Relaxed point defects in AgP2Rb5 (R-3m)

Each is one defect in a periodic cell, named by the atoms that it adds and removes. Nearby atoms may have rearranged, and its site needn't be the most stable one. Unless it was free, the lattice is the bulk crystal's, which may come from another functional.

One Ag vacancy (Ag7P16Rb40, net moment 1 μB), relaxed in r2SCAN:
63
Lattice="5.8779 10.1808 0 5.8779 -10.1808 0 0 27.1488 -18.2936" pbc="T T T"
Rb 5.878 20.221 -17.386
Rb 2.818 25.522 -17.386
Rb 8.938 25.522 -17.386
Rb 5.878 30.542 -17.416
P 2.94 22.059 -15.863
P 8.816 22.059 -15.863
P 5.878 27.148 -15.863
P 5.878 16.968 -15.826
Rb 5.878 13.555 -15.052
Rb 2.922 18.675 -15.052
Rb 8.834 18.675 -15.052
Rb 5.878 23.755 -15.149
Rb 5.878 20.391 -13.741
Rb 2.964 25.437 -13.741
Rb 8.792 25.437 -13.741
Rb 5.878 30.542 -13.745
Rb 5.878 16.968 -12.322
Rb 2.941 22.06 -12.336
Rb 8.815 22.06 -12.336
Rb 5.878 27.147 -12.336
P 5.878 13.567 -11.578
P 2.932 18.669 -11.578
P 8.823 18.669 -11.578
P 5.878 23.755 -11.584
Rb 5.878 10.181 -10.094
Rb 2.941 15.273 -10.092
Rb 8.814 15.273 -10.092
Rb 5.878 20.359 -10.092
Ag 2.939 8.484 -9.147
Ag 0 13.574 -9.147
Ag 5.878 13.574 -9.147
Ag 2.939 18.665 -9.147
Rb 5.878 6.79 -8.201
Rb 2.941 11.876 -8.201
Rb 8.814 11.876 -8.201
Rb 5.878 16.968 -8.199
P 5.878 3.394 -6.709
P 2.932 8.48 -6.716
P 8.823 8.48 -6.716
P 5.878 13.582 -6.716
Rb 5.878 0.002 -5.957
Rb 2.941 5.089 -5.957
Rb 8.815 5.089 -5.957
Rb 5.878 10.181 -5.971
Rb 2.964 1.711 -4.552
Rb 8.792 1.711 -4.552
Rb 5.878 6.758 -4.552
Rb 5.878 -3.394 -4.548
Rb 2.922 8.474 -3.242
Rb 8.834 8.474 -3.242
Rb 5.878 13.594 -3.242
Rb 5.878 3.394 -3.144
P 5.878 10.181 -2.468
P 5.878 0.001 -2.431
P 2.94 5.09 -2.431
P 8.816 5.09 -2.431
Rb 5.878 -3.394 -0.878
Rb 2.818 1.627 -0.908
Rb 8.938 1.627 -0.908
Rb 5.878 6.927 -0.908
Ag 2.939 -5.09 0
Ag 5.878 0 0
Ag 2.939 5.09 0
